Relaxed crystal structures

Tc2O3 (R-3c), no spin, relaxed in r2SCAN:
{"group": "R-3c", "cell": {"a": 4.615, "c": 16.61}, "sites": [["Tc", "12c", 0, 0, 0.1597], ["O", "18e", 0.3233, 0, 0.25]]}

W2O3 (R-3c), relaxed in r2SCAN:
{"group": "R-3c", "cell": {"a": 4.604, "c": 17.277}, "sites": [["W", "12c", 0, 0, 0.1634], ["O", "18e", 0.3303, 0, 0.25]]}
